Relaxed point defects in In2SnI4 (Cmmm)

Each is one defect in a periodic cell, named by the atoms that it adds and removes. Nearby atoms may have rearranged, and its site needn't be the most stable one. Unless it was free, the lattice is the bulk crystal's, which may come from another functional.

One I vacancy (I31In16Sn8, charge +1), relaxed in r2SCAN+rVV10:
55
Lattice="9.9522 0 9.224 -9.9522 0 9.224 0 -13.5678 9.224" pbc="T T T"
In -2.464 -3.401 4.602
In 2.466 -3.397 4.601
Sn -0.001 -6.774 6.909
I 0.001 -3.577 6.926
I -4.974 -3.196 6.919
I 4.975 -3.194 6.914
Sn -4.974 -0.047 6.915
Sn 4.974 -0.045 6.916
I -0.021 -10.007 6.951
I -2.26 -6.752 9.229
I 2.266 -6.761 9.206
In -2.531 -3.388 9.189
In 2.531 -3.393 9.184
I -2.725 -0.002 9.22
I 2.722 0 9.215
Sn -0.005 -6.68 11.522
I 0.001 -3.766 11.533
I -4.984 -3.209 11.524
I 4.982 -3.214 11.523
Sn -4.952 -0.012 11.527
Sn 4.944 -0.021 11.528
In -2.57 -10.202 13.824
In 2.574 -10.195 13.838
I -7.701 -6.784 13.837
I -2.265 -6.754 13.825
I 2.263 -6.763 13.85
I 7.693 -6.776 13.831
I -2.726 -0.001 13.837
I 2.724 -0.001 13.844
I -2.74 -13.56 13.855
I 2.738 -13.554 13.856
In -2.536 -3.39 13.866
In 2.535 -3.397 13.871
I -4.966 -10.285 16.134
I 4.978 -10.28 16.145
I -0.003 -10.015 16.098
Sn -0.003 -6.778 16.136
I -0.002 -3.584 16.128
I -7.217 -13.556 18.416
I 7.211 -13.558 18.421
In -7.378 -10.198 18.426
I -2.259 -6.781 18.448
I 2.248 -6.781 18.435
In -2.425 -10.171 18.45
In 2.428 -10.17 18.452
In 7.374 -10.199 18.453
In -2.463 -3.404 18.452
In 2.462 -3.4 18.451
I -4.926 -10.34 20.736
I 0.001 -10.01 20.75
Sn -0.006 -6.769 20.746
I 4.906 -10.345 20.756
I 0.002 -3.571 20.752
In -2.44 -10.165 23.039
In 2.422 -10.173 23.055

One I vacancy (I31In16Sn8, charge -1), relaxed in r2SCAN+rVV10:
55
Lattice="9.9522 0 9.224 -9.9522 0 9.224 0 -13.5678 9.224" pbc="T T T"
I -2.553 -0.003 4.252
I 2.651 0.001 4.523
In -2.538 -3.309 4.729
Sn 0.032 -6.839 6.911
I 0.083 -3.578 6.916
I 5.002 -3.231 6.874
I -5.063 -3.222 7.119
I 2.238 -7.129 9.217
I -2.271 -6.778 9.228
In -2.396 -3.49 9.219
In 2.537 -3.376 9.225
In 7.428 -3.352 9.23
In -7.531 -2.834 9.227
I 2.586 0.001 9.217
I -5.061 -3.233 11.324
Sn 0.037 -6.835 11.532
I 0.078 -3.574 11.522
I -0.077 -9.993 11.586
I 9.874 -3.581 11.6
I 4.995 -3.229 11.587
In -2.54 -3.306 13.72
In 2.511 -10.266 13.795
I -7.703 -6.786 13.836
I -2.219 -6.784 13.839
I 2.247 -6.788 13.833
I 7.729 -6.787 13.826
In -7.422 -3.305 13.788
In -7.43 -10.262 13.89
In -2.537 -10.263 13.942
In 2.523 -3.301 13.888
Sn 4.951 -13.565 16.01
I 5.018 -10.329 16.075
I 9.843 -9.994 16.066
Sn 0.03 -6.733 16.136
I -0.085 -3.577 16.083
I 0.05 -10.008 16.155
I -5.049 -10.308 16.343
Sn -4.97 -13.552 16.81
I -2.427 -13.556 18.448
I 7.073 -13.556 18.446
In -7.53 -10.785 18.429
In 2.541 -10.178 18.433
In 7.426 -10.193 18.447
I -2.269 -6.764 18.443
I 2.259 -6.451 18.448
In -2.404 -10.059 18.467
Sn -4.969 -13.559 20.085
I -5.103 -10.333 20.548
I 0.105 -10.004 20.746
I 4.995 -10.338 20.8
Sn 0.039 -6.731 20.758
Sn 4.939 -13.565 20.88
In -2.538 -10.262 22.921
I 2.646 -13.565 23.143
I -2.537 -13.566 23.414

One In vacancy (I32In15Sn8, charge -1), relaxed in r2SCAN+rVV10:
55
Lattice="9.9522 0 9.224 -9.9522 0 9.224 0 -13.5678 9.224" pbc="T T T"
In -2.49 -3.39 4.627
In 2.488 -3.387 4.611
I -2.71 0.001 4.578
I -0.002 -3.52 6.918
I -4.975 -3.261 6.916
I 4.978 -3.218 6.914
I 0.035 -9.95 6.969
Sn 0.023 -6.838 6.951
In -2.407 -10.171 9.231
I 2.197 -6.877 9.216
I -2.265 -6.785 9.223
In -2.488 -3.391 9.224
In 2.454 -3.436 9.22
In 7.464 -3.391 9.223
In -7.43 -3.344 9.222
I 7.229 -0.005 9.224
I 0.062 -9.955 11.472
Sn 0.034 -6.843 11.487
I 0.003 -3.524 11.529
I -4.979 -3.262 11.528
I 4.973 -3.218 11.526
I 2.719 -13.563 13.827
In -2.484 -10.174 13.832
In 2.497 -10.17 13.755
In 7.455 -10.171 13.823
I -7.693 -6.782 13.837
I 2.263 -6.779 13.83
I 7.683 -6.777 13.799
In -2.488 -3.388 13.815
In 2.488 -3.388 13.836
In -7.465 -10.175 13.921
I -2.263 -6.779 13.868
Sn 4.984 -13.552 16.132
I 4.979 -10.363 16.146
I 0.006 -9.988 16.137
Sn -0.004 -6.794 16.129
I -0.002 -3.562 16.142
Sn -5.003 -13.508 16.178
I -5.019 -10.397 16.198
I -2.707 -13.564 18.44
I 2.722 -13.565 18.446
I -7.171 -13.472 18.446
In -2.56 -10.181 18.444
In 2.49 -10.174 18.446
I -2.252 -6.778 18.443
I 2.254 -6.783 18.445
Sn -5.002 -13.506 20.71
I -5.035 -10.395 20.68
Sn 4.98 -13.554 20.761
I 4.969 -10.363 20.756
I 0.009 -9.987 20.751
Sn -0.004 -6.795 20.759
I 0.001 -3.563 20.754
I -2.71 -13.566 23.093
I 2.716 -13.566 23.057

One interstitial I atom (I33In16Sn8, charge +1), loosely relaxed in r2SCAN+rVV10:
57
Lattice="9.9522 0 9.224 -9.9522 0 9.224 0 -13.5678 9.224" pbc="T T T"
I 0.001 -9.942 6.939
Sn 0.006 -6.759 6.919
I 0.029 -3.545 6.898
I -4.926 -3.184 6.902
I 4.977 -3.196 6.907
Sn 5.029 0 6.983
In 2.497 -10.155 9.225
In -2.487 -10.096 9.231
I -2.246 -6.766 9.224
I 2.278 -6.845 9.224
In -2.452 -3.397 9.22
In 2.502 -3.415 9.218
I -2.697 -0.001 9.221
I 2.742 0.001 9.224
I 7.167 -0.001 9.223
I 0.009 -9.947 11.517
Sn 0.009 -6.758 11.526
I 0.029 -3.545 11.54
I -4.924 -3.19 11.539
I 4.979 -3.193 11.523
Sn -4.735 -0.001 11.714
I -2.606 -13.565 13.777
In -2.455 -10.121 13.825
In 2.512 -10.119 13.823
I -7.687 -6.784 13.832
I -2.246 -6.782 13.834
I 2.269 -6.786 13.838
I 7.699 -6.782 13.838
In -7.449 -3.445 13.815
In -2.459 -3.445 13.84
In 2.508 -3.445 13.843
In 7.491 -3.443 13.822
I 2.715 0 13.751
I 2.721 -13.564 13.9
In -7.447 -10.121 13.855
In 7.495 -10.128 13.851
I -2.585 -0.007 13.915
Sn -4.751 -13.563 15.955
I -4.916 -10.366 16.129
I 4.982 -10.373 16.146
I 0.029 -10.026 16.127
Sn 0.005 -6.813 16.145
I 0.008 -3.63 16.148
I -7.959 -13.565 17.027
In -2.449 -10.174 18.449
I -2.255 -6.803 18.445
I 2.276 -6.728 18.448
In -2.489 -3.472 18.438
In 2.487 -3.416 18.441
In 2.502 -10.15 18.451
I -7.981 -13.565 19.869
Sn 5.025 -13.565 20.686
I 0.005 -3.625 20.731
I -4.915 -10.372 20.766
I 4.978 -10.372 20.76
I 0.027 -10.027 20.772
Sn 0.001 -6.813 20.751

One interstitial I atom (I33In16Sn8, charge -1), loosely relaxed in r2SCAN+rVV10:
57
Lattice="9.9522 0 9.224 -9.9522 0 9.224 0 -13.5678 9.224" pbc="T T T"
I 2.726 -0.007 4.607
I 0.002 -10.001 6.914
Sn -0.033 -6.782 6.912
I 0.005 -3.564 6.916
I 4.982 -2.855 6.919
Sn -4.979 -0.14 6.913
In 2.506 -10.105 9.211
I -2.289 -6.785 9.229
In 2.504 -3.465 9.212
In -2.504 -3.413 9.203
I 2.72 -0.007 9.23
I 7.233 -0.005 9.24
I 2.115 -6.786 9.288
I 0.001 -10.026 11.534
Sn 0.007 -6.78 11.53
I 0.006 -3.537 11.529
I -4.986 -3.216 11.523
I 4.967 -3.213 11.533
Sn -4.978 0.001 11.527
I -7.846 -6.779 13.749
I -2.726 -13.556 13.822
In -7.44 -10.095 13.849
In -2.517 -10.092 13.835
I -2.113 -6.768 13.762
I 2.306 -6.781 13.819
I 7.647 -6.784 13.825
In -7.444 -3.465 13.846
In -2.51 -3.454 13.837
In 7.451 -3.41 13.847
I -2.716 -0.009 13.82
In 2.506 -10.152 13.855
In 7.451 -10.155 13.854
In 2.5 -3.404 13.858
Sn 4.983 -13.429 16.145
I -4.97 -10.716 16.139
I -0.015 -9.99 16.129
I 4.983 -9.983 16.138
I -4.989 -6.794 16.114
Sn 0.024 -6.774 16.137
I -0.017 -3.552 16.138
I 4.99 -3.591 16.135
In 2.495 -10.156 18.417
In 7.451 -10.159 18.428
In -2.5 -10.105 18.441
In -2.504 -3.458 18.445
In 2.5 -3.408 18.415
I -7.238 -13.556 18.463
I -2.722 -13.561 18.454
I -2.127 -6.778 18.502
I 2.284 -6.78 18.457
I 4.965 -10.339 20.742
Sn -0.009 -6.78 20.749
Sn 4.971 -13.563 20.754
I -4.974 -10.35 20.756
I 0.005 -10.022 20.756
I 0.011 -3.54 20.752
I 2.711 -13.549 23.042

One interstitial Sn atom (I32In16Sn9, charge +2), relaxed in r2SCAN+rVV10:
57
Lattice="9.9522 0 9.224 -9.9522 0 9.224 0 -13.5678 9.224" pbc="T T T"
In 2.482 -3.171 4.612
I 2.63 -0.167 4.612
I -2.722 -0.133 4.598
I 0.407 -3.39 6.719
I -4.949 -3.247 6.834
Sn 0.009 -6.849 6.916
Sn -4.968 -0.019 6.869
I 0.009 -9.917 7.006
Sn 4.983 -0.011 7.03
I 4.977 -3.443 7.484
In -2.3 -3.326 8.964
I -2.277 -6.708 9.219
I 2.275 -6.719 9.231
In 2.316 -3.333 9.498
In 7.643 -3.321 9.495
I -4.975 -3.465 10.964
I -0.022 -9.923 11.44
Sn -4.968 -0.026 11.421
Sn -0.019 -6.851 11.524
I 4.971 -3.243 11.612
Sn 4.978 -0.021 11.565
I -9.528 -3.392 11.71
I -0.389 -3.401 11.743
In -2.474 -10.298 13.827
In 2.362 -10.298 13.833
I 2.236 -6.956 13.832
I -7.729 -6.946 13.836
I -2.233 -6.926 13.836
I 7.711 -6.95 13.832
Sn -4.986 -4.733 13.841
In 7.477 -3.495 13.825
In -2.491 -3.171 13.836
I -2.612 -0.167 13.839
I 2.728 -0.14 13.828
In 2.501 -3.496 13.851
I -0.411 -3.392 15.946
I 4.98 -10.475 16.047
I -4.983 -10.383 16.054
Sn -0.015 -6.851 16.139
I -0.03 -9.922 16.225
In 2.326 -3.34 18.161
I 2.747 -13.521 18.419
I 7.218 -13.508 18.425
In -7.366 -10.083 18.447
In -2.598 -10.067 18.441
In 2.58 -10.088 18.44
In 7.36 -10.07 18.445
I 2.275 -6.722 18.44
I -7.19 -13.526 18.467
I -2.747 -13.509 18.465
I -2.272 -6.703 18.454
I 0 -9.925 20.659
Sn 0.017 -6.853 20.748
I 4.971 -10.378 20.817
I -4.973 -10.496 20.855
In 2.458 -10.312 23.048
In -2.362 -10.296 23.06

One interstitial In atom (I32In17Sn8, charge +1), relaxed in r2SCAN+rVV10:
57
Lattice="9.9522 0 9.224 -9.9522 0 9.224 0 -13.5678 9.224" pbc="T T T"
In -2.487 -3.377 4.599
In 2.465 -3.334 4.601
I -2.725 -0.003 4.614
I 0 -9.985 6.916
Sn -0.023 -6.785 6.914
I -0.009 -3.582 6.916
I 4.988 -3.357 6.922
I -4.973 -3.087 6.913
Sn -4.976 -0.015 6.916
In -2.483 -10.188 9.23
In 2.463 -10.224 9.246
I -2.213 -6.784 9.2
I 2.312 -6.783 9.248
In -7.473 -3.377 9.226
In -2.485 -3.38 9.236
In 2.463 -3.344 9.236
In 7.494 -3.341 9.248
I -7.228 -0.002 9.216
I -2.724 -0.009 9.215
I -0.004 -9.979 11.53
Sn 0.001 -6.783 11.53
I 0.008 -3.588 11.528
I -4.988 -3.212 11.538
I 4.969 -3.21 11.516
I 2.723 -13.554 13.844
In -2.478 -10.218 13.807
In 2.486 -10.184 13.822
I -7.648 -6.782 13.792
I -2.299 -6.775 13.784
In 2.482 -3.377 13.829
In -2.466 -3.334 13.806
I 2.722 -0.003 13.845
I 2.218 -6.78 13.856
I 7.736 -6.777 13.857
Sn 4.976 -13.548 16.141
I 4.978 -10.481 16.141
I -4.981 -10.213 16.142
I -0.006 -9.975 16.126
In -4.989 -6.78 16.135
Sn 0.019 -6.775 16.133
I -0.007 -3.569 16.14
I 2.719 -13.559 18.435
I 7.227 -13.562 18.437
In 2.474 -10.19 18.444
I 2.211 -6.786 18.418
In -2.461 -10.227 18.458
I -2.301 -6.784 18.48
I -4.97 -10.342 20.741
I -0.002 -9.978 20.748
Sn -0.003 -6.782 20.746
Sn -4.976 -13.56 20.752
Sn 4.971 -13.566 20.751
I 4.969 -10.346 20.754
I 0.007 -3.588 20.757
In -2.483 -10.185 23.049
In 2.463 -10.224 23.035
I -2.726 -13.558 23.069

Sn in place of one In atom (I32In15Sn9, charge +1), relaxed in r2SCAN+rVV10:
56
Lattice="9.9522 0 9.224 -9.9522 0 9.224 0 -13.5678 9.224" pbc="T T T"
I 2.708 -0.001 4.634
In -2.49 -3.394 4.657
Sn 0.048 -6.813 6.907
I 5.003 -3.205 6.885
Sn 4.97 -0.008 6.922
I 0.041 -3.676 6.959
I -5.022 -3.118 6.957
I 2.404 -6.957 9.213
I -2.182 -6.805 9.216
In 2.586 -3.462 9.221
In -2.489 -3.395 9.22
I 2.721 -0.058 9.232
I 7.229 -0.01 9.224
I 4.818 -10.2 11.459
I 0.163 -10.143 11.457
Sn 0.054 -6.809 11.536
I 0.047 -3.673 11.486
I -5.022 -3.099 11.486
Sn 4.967 -0.012 11.521
I 5.006 -3.212 11.56
In -2.489 -10.18 13.83
I -7.686 -6.793 13.808
I -2.203 -6.803 13.758
In -7.467 -3.398 13.835
In -2.488 -3.391 13.788
In 2.49 -3.397 13.834
I 2.708 0.001 13.811
I -2.773 -13.554 13.905
In 2.494 -10.183 13.929
I 2.266 -6.793 13.857
I 7.748 -6.8 13.9
Sn -5.023 -13.544 16.129
Sn 0.005 -6.782 16.146
I -0.034 -3.582 16.102
I 5.02 -10.342 16.163
I -5.12 -10.217 16.197
I -9.805 -10.139 16.202
I -0.045 -10.007 16.159
I -2.795 -13.553 18.448
Sn -7.464 -10.175 18.445
In -2.497 -10.151 18.447
In 2.487 -10.176 18.443
In 7.473 -10.201 18.449
I -2.251 -6.778 18.442
I 2.253 -6.725 18.442
In -2.489 -3.396 18.445
In 2.388 -3.32 18.441
I -7.379 -13.391 18.457
I 5.012 -10.354 20.731
I -0.038 -10.011 20.73
Sn 0.011 -6.779 20.747
Sn -5.024 -13.541 20.763
I -0.028 -3.582 20.782
I -2.772 -13.553 22.989
In 2.484 -10.181 22.965
In -2.489 -10.174 23.055

In in place of one Sn atom (I32In17Sn7, charge +1), loosely relaxed in r2SCAN+rVV10:
56
Lattice="9.9522 0 9.224 -9.9522 0 9.224 0 -13.5678 9.224" pbc="T T T"
I -2.742 0.001 4.642
In 2.432 -3.434 4.657
I 0.021 -10.013 6.944
Sn -0.003 -6.787 6.926
I -0.024 -3.574 6.942
I -4.942 -3.184 6.945
I 5.005 -3.198 6.895
Sn 4.991 -0.003 6.953
In 2.461 -10.13 9.233
I -2.254 -6.774 9.228
I 2.259 -6.784 9.219
In -2.456 -3.416 9.249
In 2.524 -3.414 9.213
In 7.461 -3.396 9.223
I 2.753 -0.008 9.164
I -0.035 -10.001 11.528
Sn 0.004 -6.781 11.528
I 0.058 -3.564 11.528
I 4.979 -3.212 11.523
I -5.035 -2.904 11.528
Sn 4.984 -0.002 11.523
I 2.897 -13.564 13.606
I -2.872 -0.005 13.59
In -2.509 -10.158 13.839
In 2.457 -10.143 13.827
I -7.702 -6.791 13.842
I -2.255 -6.782 13.83
I 2.259 -6.793 13.838
I 7.697 -6.783 13.837
In -2.457 -3.436 13.808
In 2.53 -3.424 13.843
In 7.456 -3.404 13.832
In 7.511 -10.139 13.885
I 2.755 -0.013 13.882
Sn -4.965 -13.554 16.092
I -5.006 -10.354 16.145
I 4.945 -10.371 16.127
I 0.024 -10.004 16.127
Sn 0.003 -6.781 16.131
I -0.023 -3.56 16.105
I 7.216 -13.56 18.414
In 7.436 -10.15 18.446
In -2.446 -10.12 18.4
I -2.253 -6.772 18.44
I 2.252 -6.784 18.437
In 2.433 -3.426 18.4
In 2.497 -10.167 18.46
I -7.058 -13.556 18.676
I -2.874 -13.555 18.692
In -4.972 -13.561 20.751
I -4.932 -10.647 20.758
I 4.983 -10.368 20.76
I -0.033 -9.987 20.751
Sn -0.002 -6.779 20.753
I 0.019 -3.559 20.754
In 2.489 -10.172 23.049
